Relaxed structures from a DFT study of gaseous ReBr3; name: rhenium tribromide

They can include metastable forms and fragments. An ion may have rearranged or come apart. Learned potentials proposed many of the starting structures.

The neutral form of ReBr3 (3 Br and 1 Re atoms, quintet), relaxed in ωB97X-D3(BJ):
4
pbc="F F F"
Re -0.1 -0.077 0.149
Br 1.141 -1.09 -1.61
Br 0.284 2.176 -0.513
Br -1.325 -1.01 1.974

The cation of ReBr3 (3 Br and 1 Re atoms, charge +1, quartet), relaxed in ωB97X-D3(BJ):
4
pbc="F F F"
Re 0 0 0
Br 1.075 -1.344 -1.512
Br 0.092 2.279 -0.225
Br -1.167 -0.934 1.737

The anion of ReBr3 (3 Br and 1 Re atoms, charge -1, sextet), relaxed in ωB97X-D3(BJ):
4
pbc="F F F"
Re 0 0.029 -0.01
Br 1.163 -1.529 -1.614
Br 0.089 2.526 -0.285
Br -1.252 -1.026 1.909
